Relaxed structures from a DFT study of S substituting for Al at the Σ5 (310)[001] symmetric tilt grain boundary in θ-CuAl2

They can include metastable forms and reference structures, such as a clean host or a free molecule. Learned potentials proposed many of the starting structures, and made any amorphous part.

A periodic cell (111 Al, 56 Cu and 1 S atoms), relaxed in r2SCAN with the first 28 atoms held:
168
Lattice="9.5995 0 0 -2.3999 9.4891 0 0 0 26.7024" pbc="T T T"
Cu 1.197 1.057 0
Cu 3.603 1.057 0
Cu 5.996 1.057 0
Cu 8.403 1.057 0
Al 0 3.394 0
Al 4.8 3.394 0
Al 2.4 5.23 0
Al 7.2 5.23 0
Al 0 6.384 0
Al 4.8 6.384 0
Al 2.4 8.301 0
Al 7.2 8.301 0
Al 0 8.804 1.514
Al 4.8 8.804 1.514
Al 2.4 2.554 1.641
Al 7.2 2.554 1.641
Cu -1.173 4.744 1.987
Cu 1.174 4.744 1.987
Cu 3.627 4.744 1.987
Cu 5.973 4.744 1.987
Cu -1.173 4.744 24.716
Cu 1.174 4.744 24.716
Cu 3.627 4.744 24.716
Cu 5.973 4.744 24.716
Al 2.4 2.554 25.062
Al 7.2 2.554 25.062
Al 0 8.804 25.188
Al 4.8 8.804 25.188
Al 0.006 0.73 2.248
Al 4.803 0.728 2.244
Al 2.406 6.946 2.274
Al 7.203 6.946 2.275
Al 0.001 3.119 3.515
Al 4.802 3.116 3.509
Al 0.004 6.302 3.614
Al 4.801 6.301 3.619
Cu -1.19 8.561 3.784
Cu 1.201 8.56 3.786
Cu 3.61 8.564 3.785
Cu 6.001 8.559 3.791
Al 2.405 1.306 4.07
Al 7.205 1.307 4.07
Al 2.402 4.503 4.212
Al 7.203 4.505 4.212
Al 0.006 0.601 5.444
Al 2.411 6.94 5.375
Al 7.204 6.935 5.385
Al 4.802 0.6 5.452
Cu 1.2 2.839 5.732
Cu 3.599 2.831 5.723
Cu 6.006 2.836 5.718
Cu 8.4 2.83 5.729
Al -0.007 5.082 5.995
Al 4.799 5.079 6.01
Al 0.002 8.288 6.042
Al 4.806 8.292 6.048
Al 2.398 1.203 7.286
Al 7.196 1.206 7.293
Al 2.395 4.414 7.326
Al 7.199 4.415 7.334
Cu -1.199 6.661 7.62
Cu 1.188 6.673 7.594
Cu 3.599 6.66 7.623
Cu 5.999 6.664 7.636
Al 4.808 2.536 7.941
Al 2.405 8.912 7.863
Al 7.228 8.91 7.866
Al -0.007 2.538 7.966
Al 4.834 4.936 9.091
Al -0.082 4.955 9.129
Al 4.856 8.224 9.208
Al -0.017 8.18 9.295
Cu 3.575 0.974 9.534
Cu 1.196 0.933 9.56
Cu 5.989 0.93 9.557
Cu 8.383 0.922 9.575
Al 2.365 3.214 9.726
Al 7.188 3.176 9.734
Al 2.263 6.223 9.728
Al 7.214 6.389 9.86
Al -0.021 2.538 11.087
Al 4.78 2.572 11.087
S 3.855 7.299 11.131
Al 7.213 8.775 11.123
Al 2.194 8.943 11.145
Cu 3.566 4.798 11.327
Cu 1.198 4.734 11.412
Cu 6.02 4.715 11.353
Cu 8.352 4.747 11.39
Al -0.017 6.933 11.742
Al 2.312 0.799 11.879
Al 7.202 0.808 11.869
Al 7.136 6.121 13.336
Cu 3.571 8.411 13.31
Al -0.041 1.212 13.395
Al 4.76 1.193 13.356
Al 7.091 3.152 13.412
Al -0.052 4.195 13.384
Al 4.757 4.457 13.352
Cu -1.248 8.444 13.371
Cu 1.153 8.443 13.377
Cu 5.972 8.481 13.374
Al 2.406 3.131 13.464
Al 2.267 6.069 13.488
Al 2.37 0.681 14.899
Al 7.159 0.687 14.864
Al -0.079 6.931 15.014
Al 4.773 6.931 14.963
Cu 1.156 4.734 15.386
Cu 3.515 4.73 15.373
Cu 5.97 4.721 15.383
Cu 8.307 4.736 15.354
Al 4.748 2.53 15.609
Al 2.351 8.743 15.597
Al 7.165 8.768 15.613
Al -0.042 2.542 15.676
Al 2.349 6.37 16.885
Al 7.15 6.366 16.883
Al 2.355 3.17 17
Al 7.141 3.163 16.989
Cu 5.965 0.899 17.13
Cu 1.166 0.915 17.165
Cu 3.56 0.919 17.166
Cu 8.354 0.917 17.162
Al -0.038 8.176 17.449
Al 4.763 8.157 17.416
Al -0.054 4.981 17.594
Al 4.746 4.982 17.591
Al -0.029 2.541 18.75
Al 4.774 2.539 18.74
Al 2.368 8.884 18.827
Al 7.154 8.879 18.824
Cu -1.237 6.649 19.098
Cu 1.161 6.649 19.102
Cu 5.96 6.646 19.093
Cu 3.564 6.653 19.094
Al 2.376 1.185 19.421
Al 7.168 1.189 19.413
Al 2.37 4.408 19.372
Al 7.171 4.399 19.363
Al -0.03 5.067 20.709
Al 4.771 5.07 20.709
Al -0.023 8.28 20.661
Al 4.778 8.279 20.656
Cu 1.184 2.824 20.978
Cu 3.581 2.822 20.978
Cu 5.983 2.825 20.975
Cu 8.381 2.818 20.978
Al -0.009 0.584 21.244
Al 4.788 0.589 21.241
Al 2.377 6.932 21.331
Al 7.176 6.929 21.331
Al 2.394 4.494 22.49
Al 7.193 4.492 22.489
Al 2.39 1.298 22.63
Al 7.187 1.299 22.629
Cu -1.202 8.555 22.918
Cu 1.19 8.56 22.92
Cu 3.598 8.557 22.915
Cu 5.988 8.558 22.918
Al -0.001 6.3 23.085
Al 4.797 6.299 23.085
Al -0.011 3.115 23.191
Al 4.792 3.115 23.189
Al 2.398 6.945 24.432
Al 7.196 6.944 24.431
Al 0 0.724 24.458
Al 4.803 0.724 24.458

A periodic cell (111 Al, 56 Cu and 1 S atoms), relaxed in r2SCAN with the first 28 atoms held:
168
Lattice="9.5995 0 0 -2.3999 9.4891 0 0 0 26.7024" pbc="T T T"
Cu 1.197 1.057 0
Cu 3.603 1.057 0
Cu 5.996 1.057 0
Cu 8.403 1.057 0
Al 0 3.394 0
Al 4.8 3.394 0
Al 2.4 5.23 0
Al 7.2 5.23 0
Al 0 6.384 0
Al 4.8 6.384 0
Al 2.4 8.301 0
Al 7.2 8.301 0
Al 0 8.804 1.514
Al 4.8 8.804 1.514
Al 2.4 2.554 1.641
Al 7.2 2.554 1.641
Cu -1.173 4.744 1.987
Cu 1.174 4.744 1.987
Cu 3.627 4.744 1.987
Cu 5.973 4.744 1.987
Cu -1.173 4.744 24.716
Cu 1.174 4.744 24.716
Cu 3.627 4.744 24.716
Cu 5.973 4.744 24.716
Al 2.4 2.554 25.062
Al 7.2 2.554 25.062
Al 0 8.804 25.188
Al 4.8 8.804 25.188
Al 0.002 0.726 2.238
Al 4.799 0.726 2.242
Al 2.4 6.947 2.269
Al 7.195 6.946 2.271
Al -0.006 3.109 3.501
Al 4.799 3.113 3.512
Al -0.001 6.303 3.61
Al 4.796 6.302 3.612
Cu -1.201 8.557 3.78
Cu 1.192 8.56 3.776
Cu 3.6 8.557 3.79
Cu 5.991 8.562 3.787
Al 2.399 1.299 4.069
Al 7.199 1.302 4.069
Al 2.396 4.496 4.208
Al 7.201 4.497 4.209
Al 4.794 0.591 5.449
Al 2.386 6.931 5.372
Al 7.183 6.929 5.371
Al -0.002 0.592 5.45
Cu 1.189 2.828 5.701
Cu 3.592 2.827 5.723
Cu 5.996 2.83 5.726
Cu 8.392 2.825 5.719
Al -0.023 5.079 5.98
Al 4.783 5.079 5.997
Al -0.022 8.279 6.029
Al 4.782 8.276 6.05
Al 2.384 1.189 7.259
Al 7.194 1.186 7.277
Al 2.365 4.431 7.281
Al 7.184 4.427 7.314
Cu 3.577 6.639 7.628
Cu -1.228 6.663 7.606
Cu 1.169 6.657 7.588
Cu 5.971 6.656 7.615
Al -0.01 2.55 7.94
Al 4.793 2.556 7.937
Al 2.388 8.872 7.861
Al 7.172 8.891 7.876
Al -0.037 5.008 9.114
Al 4.782 4.995 9.158
Al -0.028 8.171 9.25
Al 4.772 8.154 9.298
Cu 1.185 0.927 9.52
Cu 3.592 0.916 9.487
Cu 5.999 0.895 9.527
Cu 8.37 0.931 9.547
Al 2.316 3.216 9.626
Al 7.293 3.245 9.68
Al 2.361 6.368 9.821
Al 7.169 6.355 9.836
Al 4.967 2.668 10.792
Al -0.017 2.531 11.04
Al 2.393 8.743 11.083
Al 7.109 8.748 11.084
Cu 1.164 4.794 11.315
Cu 3.549 4.759 11.398
Cu 5.99 4.776 11.435
Cu 8.346 4.753 11.401
Al 2.343 0.438 11.675
Al -0.059 6.932 11.709
Al 4.754 6.909 11.781
Al 7.164 0.759 11.853
S 3.254 2.539 12.367
Al 6.905 3.279 13.337
Al 0.028 4.008 13.335
Al 2.354 6.077 13.346
Al 7.128 6.131 13.343
Cu 1.179 8.415 13.34
Cu -1.26 8.453 13.337
Al -0.038 1.199 13.392
Cu 3.559 8.437 13.365
Cu 5.948 8.485 13.351
Al 4.853 1.146 13.465
Al 2.359 2.909 14.421
Al 7.186 0.674 14.925
Al 2.368 0.368 15.034
Al -0.074 6.927 14.967
Al 4.774 6.933 14.973
Cu 5.956 4.748 15.238
Cu 8.317 4.725 15.265
Cu 1.165 4.806 15.359
Cu 3.558 4.806 15.388
Al 7.123 8.724 15.639
Al -0.066 2.568 15.745
Al 4.801 2.593 15.692
Al 2.409 8.733 15.653
Al 7.17 6.341 16.853
Al 2.366 6.381 16.917
Al 7.149 3.229 16.967
Al 2.36 3.227 17.124
Cu 1.17 0.917 17.2
Cu 3.574 0.923 17.215
Cu 5.974 0.943 17.169
Cu 8.361 0.934 17.186
Al -0.021 8.161 17.433
Al 4.771 8.187 17.436
Al -0.053 5.006 17.573
Al 4.784 5.016 17.559
Al -0.026 2.569 18.759
Al 4.784 2.569 18.75
Al 2.379 8.888 18.842
Al 7.166 8.885 18.84
Cu -1.228 6.657 19.094
Cu 1.17 6.661 19.116
Cu 3.581 6.67 19.115
Cu 5.973 6.661 19.083
Al 7.172 1.205 19.427
Al 7.178 4.411 19.353
Al 2.374 4.457 19.445
Al 2.377 1.194 19.451
Al -0.036 5.084 20.721
Al 4.792 5.083 20.703
Al -0.014 8.282 20.669
Al 4.789 8.296 20.662
Cu 1.184 2.835 20.992
Cu 3.588 2.835 20.984
Cu 5.989 2.842 20.982
Cu 8.384 2.834 20.978
Al -0.007 0.596 21.252
Al 4.795 0.602 21.254
Al 2.385 6.944 21.341
Al 7.18 6.937 21.328
Al 2.393 4.5 22.498
Al 7.198 4.5 22.495
Al 2.39 1.304 22.632
Al 7.194 1.307 22.631
Cu -1.199 8.56 22.922
Cu 1.194 8.566 22.928
Cu 3.602 8.564 22.918
Cu 5.993 8.563 22.921
Al 0 6.306 23.098
Al 4.804 6.305 23.087
Al -0.012 3.117 23.196
Al 4.796 3.116 23.194
Al 2.402 6.947 24.436
Al 7.197 6.946 24.434
Al -0.001 0.728 24.461
Al 4.804 0.731 24.463

A periodic cell (112 Al and 56 Cu atoms), relaxed in r2SCAN with the first 28 atoms held:
168
Lattice="9.5995 0 0 -2.3999 9.4891 0 0 0 26.7024" pbc="T T T"
Cu 1.197 1.057 0
Cu 3.603 1.057 0
Cu 5.996 1.057 0
Cu 8.403 1.057 0
Al 0 3.394 0
Al 4.8 3.394 0
Al 2.4 5.23 0
Al 7.2 5.23 0
Al 0 6.384 0
Al 4.8 6.384 0
Al 2.4 8.301 0
Al 7.2 8.301 0
Al 0 8.804 1.514
Al 4.8 8.804 1.514
Al 2.4 2.554 1.641
Al 7.2 2.554 1.641
Cu -1.173 4.744 1.987
Cu 1.174 4.744 1.987
Cu 3.627 4.744 1.987
Cu 5.973 4.744 1.987
Cu -1.173 4.744 24.716
Cu 1.174 4.744 24.716
Cu 3.627 4.744 24.716
Cu 5.973 4.744 24.716
Al 2.4 2.554 25.062
Al 7.2 2.554 25.062
Al 0 8.804 25.188
Al 4.8 8.804 25.188
Al -0.002 0.729 2.243
Al 4.801 0.73 2.24
Al 2.4 6.949 2.272
Al 7.197 6.947 2.271
Al -0.008 3.113 3.51
Al 4.8 3.115 3.514
Al -0.005 6.307 3.608
Al 4.798 6.305 3.612
Cu -1.2 8.561 3.782
Cu 1.193 8.566 3.783
Cu 3.601 8.564 3.788
Cu 5.992 8.562 3.79
Al 2.398 1.303 4.073
Al 7.2 1.306 4.073
Al 2.398 4.494 4.204
Al 7.198 4.495 4.212
Al 2.389 6.942 5.365
Al 7.186 6.936 5.378
Al -0.005 0.591 5.461
Al 4.794 0.592 5.465
Cu 1.191 2.827 5.716
Cu 3.596 2.827 5.725
Cu 5.996 2.831 5.73
Cu 8.39 2.827 5.731
Al -0.033 5.082 5.983
Al 4.805 5.081 5.994
Al -0.016 8.287 6.04
Al 4.791 8.292 6.049
Al 2.382 4.478 7.221
Al 2.391 1.189 7.281
Al 7.179 1.191 7.296
Al 7.185 4.407 7.346
Cu 5.978 6.647 7.621
Cu -1.224 6.654 7.618
Cu 1.176 6.67 7.595
Cu 3.588 6.667 7.596
Al 2.388 8.894 7.891
Al 7.166 8.881 7.878
Al -0.022 2.536 7.951
Al 4.795 2.546 7.965
Al -0.043 4.988 9.119
Al 4.794 4.997 9.148
Al -0.024 8.153 9.259
Al 4.769 8.167 9.279
Cu 1.177 0.908 9.538
Al 2.387 3.246 9.517
Cu 3.578 0.932 9.565
Cu 5.978 0.931 9.574
Cu 8.359 0.914 9.555
Al 7.164 3.216 9.725
Al 2.385 6.354 9.798
Al 7.169 6.319 9.852
Al -0.099 2.519 11.001
Al 4.886 2.56 11.111
Al 2.461 8.705 11.086
Al 7.052 8.695 11.079
Cu 1.186 4.735 11.305
Cu 3.575 4.742 11.338
Cu 8.337 4.687 11.427
Cu 5.973 4.737 11.453
Al 2.355 0.142 11.667
Al -0.053 6.832 11.701
Al 4.754 6.893 11.759
Al 7.149 0.756 11.894
Al 2.402 2.717 12.101
Al 7.115 6.061 13.349
Al 0.133 1.124 13.355
Al 4.553 1.111 13.355
Al 6.841 3.224 13.353
Al 0.077 3.931 13.354
Al 2.406 5.955 13.352
Cu -1.284 8.293 13.352
Cu 1.191 8.257 13.352
Cu 3.556 8.435 13.354
Cu 5.94 8.46 13.353
Al 2.392 2.713 14.616
Al 7.145 0.756 14.812
Al 4.75 6.893 14.949
Al 2.353 0.139 15.037
Al -0.061 6.831 15.004
Cu 5.966 4.737 15.251
Cu 8.329 4.689 15.277
Cu 1.18 4.737 15.402
Cu 3.569 4.742 15.369
Al 4.881 2.56 15.594
Al 2.457 8.708 15.622
Al 7.047 8.7 15.627
Al -0.111 2.522 15.704
Al 7.163 6.319 16.853
Al 2.379 6.351 16.91
Al 7.152 3.217 16.982
Cu 3.571 0.933 17.14
Cu 5.971 0.931 17.132
Cu 1.171 0.911 17.159
Cu 8.352 0.915 17.153
Al 2.374 3.248 17.194
Al -0.025 8.156 17.447
Al 4.766 8.168 17.428
Al -0.05 4.989 17.587
Al 4.788 4.997 17.558
Al 4.793 2.548 18.738
Al -0.029 2.537 18.753
Al 2.378 8.894 18.816
Al 7.158 8.883 18.828
Cu 5.973 6.647 19.085
Cu -1.229 6.657 19.085
Cu 1.171 6.669 19.111
Cu 3.583 6.669 19.11
Al 2.383 1.19 19.421
Al 7.171 1.192 19.41
Al 7.182 4.408 19.357
Al 2.38 4.48 19.486
Al -0.039 5.084 20.722
Al 4.8 5.08 20.71
Al -0.016 8.288 20.662
Al 4.791 8.293 20.655
Cu 1.188 2.828 20.987
Cu 3.593 2.826 20.977
Cu 5.993 2.832 20.974
Cu 8.386 2.827 20.974
Al -0.005 0.591 21.241
Al 4.795 0.593 21.238
Al 2.385 6.943 21.34
Al 7.183 6.936 21.326
Al 2.397 4.494 22.498
Al 7.198 4.497 22.492
Al 2.394 1.302 22.628
Al 7.195 1.303 22.628
Cu -1.199 8.56 22.918
Cu 1.194 8.567 22.922
Cu 3.602 8.563 22.916
Cu 5.993 8.562 22.916
Al 0 6.308 23.096
Al 4.802 6.304 23.089
Al -0.008 3.116 23.192
Al 4.799 3.118 23.188
Al 2.4 6.948 24.433
Al 7.197 6.947 24.433
Al 0 0.725 24.459
Al 4.802 0.729 24.461

A slab (111 Al, 56 Cu and 1 S atoms), relaxed in r2SCAN with the first 28 atoms held:
168
Lattice="9.5995 0 0 -2.3999 9.4891 0 0 0 38.23" pbc="T T F"
Cu -1.171 4.779 16.171
Cu 1.175 4.779 16.171
Cu 3.628 4.779 16.171
Cu 5.974 4.779 16.171
Al 2.402 2.585 16.505
Al 7.201 2.585 16.505
Al 0.002 8.845 16.641
Al 4.801 8.845 16.641
Al 0.002 6.408 18.136
Al 4.801 6.408 18.136
Cu 1.198 1.093 18.152
Cu 3.605 1.093 18.152
Cu 5.998 1.093 18.152
Cu 8.405 1.093 18.152
Al 0.002 3.423 18.158
Al 4.801 3.423 18.158
Al 2.402 5.254 18.166
Al 7.201 5.254 18.166
Al 2.402 8.339 18.163
Al 7.201 8.339 18.163
Al 0.002 8.835 19.67
Al 4.801 8.835 19.67
Al 2.402 2.576 19.808
Al 7.201 2.576 19.808
Cu -1.171 4.767 20.154
Cu 1.176 4.767 20.154
Cu 3.628 4.767 20.154
Cu 5.975 4.767 20.154
Al 2.412 0.143 6.517
Al 7.212 0.144 6.518
Al 0.007 6.918 6.59
Al 4.806 6.918 6.593
Cu -1.18 4.749 6.792
Cu 3.62 4.75 6.792
Cu 1.2 4.75 6.789
Cu 6 4.751 6.791
Al 2.414 8.764 7.141
Al 7.214 8.764 7.14
Al 0.01 2.617 7.183
Al 4.809 2.618 7.184
Al 2.408 3.216 8.348
Al 7.208 3.215 8.348
Al 2.411 6.343 8.287
Al 7.212 6.344 8.287
Cu 1.214 0.98 8.628
Cu 3.604 0.98 8.629
Cu 6.014 0.981 8.627
Cu 8.404 0.98 8.629
Al 0.015 5.066 9.022
Al 4.814 5.065 9.023
Al 0.011 8.248 8.976
Al 4.811 8.25 8.978
Al 0.004 2.605 10.167
Al 4.804 2.604 10.168
Al 2.41 8.931 10.275
Al 7.21 8.931 10.276
Cu -1.191 6.698 10.547
Cu 1.216 6.699 10.547
Cu 3.609 6.698 10.547
Cu 6.016 6.698 10.547
Al 2.412 4.452 10.759
Al 7.21 4.451 10.759
Al 2.406 1.226 10.882
Al 7.206 1.226 10.88
Al 0.007 5.128 12.143
Al 4.806 5.127 12.142
Al 0.008 8.322 12.116
Al 4.808 8.325 12.115
Cu 1.205 2.886 12.401
Cu 3.602 2.886 12.404
Cu 6.005 2.886 12.4
Cu 8.402 2.886 12.403
Al 0.003 0.637 12.689
Al 4.803 0.637 12.688
Al 2.411 6.975 12.778
Al 7.211 6.975 12.778
Al 2.399 4.541 13.943
Al 7.199 4.541 13.942
Al 2.402 1.35 14.064
Al 7.202 1.35 14.064
Cu -1.194 8.602 14.37
Cu 1.201 8.6 14.368
Cu 3.605 8.602 14.369
Cu 6 8.6 14.368
Al 0.001 6.339 14.54
Al 4.802 6.338 14.538
Al 0.002 3.155 14.628
Al 4.804 3.156 14.626
Al -0.002 0.769 15.909
Al 4.798 0.77 15.909
Al 2.401 6.984 15.891
Al 7.2 6.984 15.893
Al 0.001 0.753 20.407
Al 4.801 0.754 20.408
Al 2.401 6.972 20.433
Al 7.203 6.974 20.435
Al 0.003 3.142 21.684
Al 4.806 3.141 21.682
Al 0.002 6.324 21.79
Al 4.8 6.323 21.781
Cu -1.192 8.587 21.957
Cu 1.201 8.585 21.956
Cu 3.608 8.586 21.951
Cu 6 8.585 21.957
Al 2.403 1.331 22.241
Al 7.206 1.332 22.246
Al 2.402 4.53 22.384
Al 7.201 4.532 22.385
Al 0.006 0.617 23.64
Al 4.805 0.62 23.629
Al 2.408 6.96 23.551
Al 7.216 6.959 23.559
Cu 1.204 2.858 23.901
Cu 3.604 2.857 23.895
Cu 6.01 2.86 23.903
Cu 8.405 2.862 23.902
Al 0.006 5.113 24.176
Al 4.809 5.11 24.173
Al 0.007 8.312 24.221
Al 4.808 8.318 24.206
Al 2.404 1.228 25.463
Al 7.209 1.227 25.458
Al 2.41 4.444 25.509
Al 7.214 4.447 25.526
Cu -1.186 6.686 25.81
Cu 1.211 6.681 25.794
Cu 3.613 6.7 25.776
Cu 6.01 6.703 25.782
Al 4.798 2.594 26.134
Al 2.396 8.928 26.07
Al 7.215 8.935 26.079
Al 0.007 2.6 26.151
Al 4.818 5.037 27.28
Al -0.001 5.031 27.361
Al 4.807 8.249 27.429
Al 0.012 8.201 27.486
Cu 1.226 0.971 27.727
Cu 3.592 0.978 27.712
Cu 6.009 0.989 27.698
Cu 8.388 0.993 27.712
Al 2.389 3.231 27.892
Al 7.226 3.238 27.923
Al 2.385 6.367 28.013
Al 7.233 6.361 28.022
Al 4.8 2.565 29.241
Al 2.398 8.821 29.168
Al 7.182 8.839 29.187
Al 0.005 2.482 29.275
Cu 3.618 4.786 29.47
Cu 5.998 4.783 29.488
Cu 1.206 4.695 29.605
Cu 8.395 4.671 29.73
Al 4.782 6.981 29.817
Al 0.006 6.926 29.873
Al 7.143 0.794 30.049
Al 2.441 0.865 30.109
Al 2.417 6.36 31.009
Al 7.171 6.422 30.976
Al 6.784 3.254 31.271
Al 3.011 3.36 31.349
Cu -1.208 8.534 31.36
Cu 1.198 8.502 31.38
Cu 3.578 8.495 31.388
Cu 5.973 8.508 31.375
Al -0.086 1.116 31.664
Al 4.813 1.131 31.668
Al 0.163 3.684 31.702
S 4.927 3.089 32.847

A slab (111 Al, 56 Cu and 1 S atoms), relaxed in r2SCAN with the first 28 atoms held:
168
Lattice="9.5995 0 0 -2.3999 9.4891 0 0 0 38.23" pbc="T T F"
Cu -1.171 4.779 16.171
Cu 1.175 4.779 16.171
Cu 3.628 4.779 16.171
Cu 5.974 4.779 16.171
Al 2.402 2.585 16.505
Al 7.201 2.585 16.505
Al 0.002 8.845 16.641
Al 4.801 8.845 16.641
Al 0.002 6.408 18.136
Al 4.801 6.408 18.136
Cu 1.198 1.093 18.152
Cu 3.605 1.093 18.152
Cu 5.998 1.093 18.152
Cu 8.405 1.093 18.152
Al 0.002 3.423 18.158
Al 4.801 3.423 18.158
Al 2.402 5.254 18.166
Al 7.201 5.254 18.166
Al 2.402 8.339 18.163
Al 7.201 8.339 18.163
Al 0.002 8.835 19.67
Al 4.801 8.835 19.67
Al 2.402 2.576 19.808
Al 7.201 2.576 19.808
Cu -1.171 4.767 20.154
Cu 1.176 4.767 20.154
Cu 3.628 4.767 20.154
Cu 5.975 4.767 20.154
Al 2.411 0.144 6.517
Al 7.212 0.144 6.518
Al 0.007 6.918 6.59
Al 4.806 6.918 6.593
Cu -1.18 4.75 6.792
Cu 1.2 4.751 6.789
Cu 3.62 4.75 6.792
Cu 6 4.751 6.791
Al 2.413 8.764 7.141
Al 7.214 8.765 7.14
Al 0.01 2.617 7.183
Al 4.809 2.618 7.183
Al 2.408 3.216 8.348
Al 7.208 3.216 8.348
Al 2.411 6.343 8.287
Al 7.212 6.344 8.287
Cu 1.214 0.981 8.629
Cu 3.604 0.98 8.629
Cu 6.014 0.981 8.627
Cu 8.404 0.981 8.629
Al 0.015 5.066 9.022
Al 4.814 5.066 9.023
Al 0.011 8.249 8.976
Al 4.81 8.251 8.978
Al 0.004 2.605 10.167
Al 4.804 2.604 10.167
Al 2.41 8.931 10.275
Al 7.21 8.931 10.276
Cu -1.191 6.698 10.547
Cu 1.216 6.699 10.547
Cu 3.609 6.698 10.547
Cu 6.016 6.699 10.547
Al 2.411 4.452 10.759
Al 7.21 4.451 10.759
Al 2.405 1.226 10.882
Al 7.205 1.227 10.88
Al 0.007 5.128 12.143
Al 4.806 5.127 12.142
Al 0.007 8.323 12.116
Al 4.808 8.325 12.115
Cu 1.205 2.886 12.401
Cu 3.602 2.886 12.404
Cu 6.005 2.886 12.4
Cu 8.402 2.886 12.403
Al 0.003 0.638 12.689
Al 4.803 0.638 12.688
Al 2.411 6.976 12.778
Al 7.211 6.975 12.778
Al 2.399 4.541 13.943
Al 7.199 4.541 13.942
Al 2.402 1.35 14.063
Al 7.202 1.35 14.064
Cu -1.194 8.602 14.37
Cu 1.201 8.6 14.368
Cu 3.605 8.603 14.369
Cu 6 8.6 14.368
Al 0.001 6.339 14.54
Al 4.802 6.338 14.538
Al 0.002 3.155 14.628
Al 4.804 3.156 14.626
Al -0.002 0.769 15.909
Al 4.798 0.77 15.909
Al 2.401 6.984 15.891
Al 7.2 6.984 15.893
Al 0.001 0.754 20.407
Al 4.801 0.754 20.408
Al 2.401 6.973 20.433
Al 7.202 6.975 20.435
Al 0.003 3.143 21.685
Al 4.806 3.142 21.683
Al 0.002 6.325 21.79
Al 4.8 6.324 21.781
Cu -1.193 8.589 21.956
Cu 1.2 8.586 21.956
Cu 3.608 8.587 21.952
Cu 6 8.587 21.958
Al 2.402 1.333 22.242
Al 7.205 1.334 22.246
Al 2.402 4.532 22.384
Al 7.201 4.534 22.384
Al 0.006 0.62 23.64
Al 4.804 0.622 23.63
Al 2.407 6.961 23.552
Al 7.215 6.961 23.558
Cu 1.204 2.861 23.902
Cu 3.603 2.86 23.896
Cu 6.009 2.862 23.903
Cu 8.405 2.865 23.902
Al 0.006 5.116 24.176
Al 4.807 5.112 24.174
Al 0.007 8.313 24.22
Al 4.807 8.322 24.207
Al 2.404 1.23 25.462
Al 7.209 1.231 25.46
Al 2.409 4.446 25.513
Al 7.213 4.451 25.522
Cu -1.186 6.689 25.808
Cu 1.21 6.683 25.797
Cu 3.612 6.704 25.778
Cu 6.009 6.707 25.78
Al 4.8 2.598 26.134
Al 2.397 8.932 26.07
Al 7.216 8.939 26.08
Al 0.008 2.606 26.153
Al 4.817 5.041 27.278
Al 0.002 5.036 27.367
Al 4.809 8.255 27.427
Al 0.012 8.204 27.487
Cu 1.227 0.977 27.726
Cu 3.594 0.981 27.71
Cu 6.011 0.995 27.7
Cu 8.39 0.997 27.715
Al 2.387 3.236 27.899
Al 7.226 3.243 27.918
Al 2.382 6.372 28.016
Al 7.233 6.367 28.018
Al 4.801 2.573 29.238
Al 2.409 8.828 29.169
Al 7.187 8.843 29.186
Al 0.005 2.484 29.28
Cu 3.618 4.793 29.47
Cu 5.997 4.793 29.482
Cu 1.21 4.692 29.636
Cu 8.394 4.678 29.709
Al 4.788 6.992 29.816
Al 0.011 6.928 29.873
Al 7.153 0.817 30.06
Al 2.449 0.852 30.095
Al 2.428 6.379 31.003
Al 7.173 6.421 30.978
Al 2.965 3.345 31.326
Al 6.749 3.284 31.281
Cu -1.197 8.525 31.361
Cu 1.208 8.506 31.381
Cu 3.589 8.512 31.39
Cu 5.984 8.521 31.374
Al -0.037 1.115 31.666
Al 4.809 1.142 31.666
Al 0.094 3.691 31.706
S 4.875 3.103 32.841
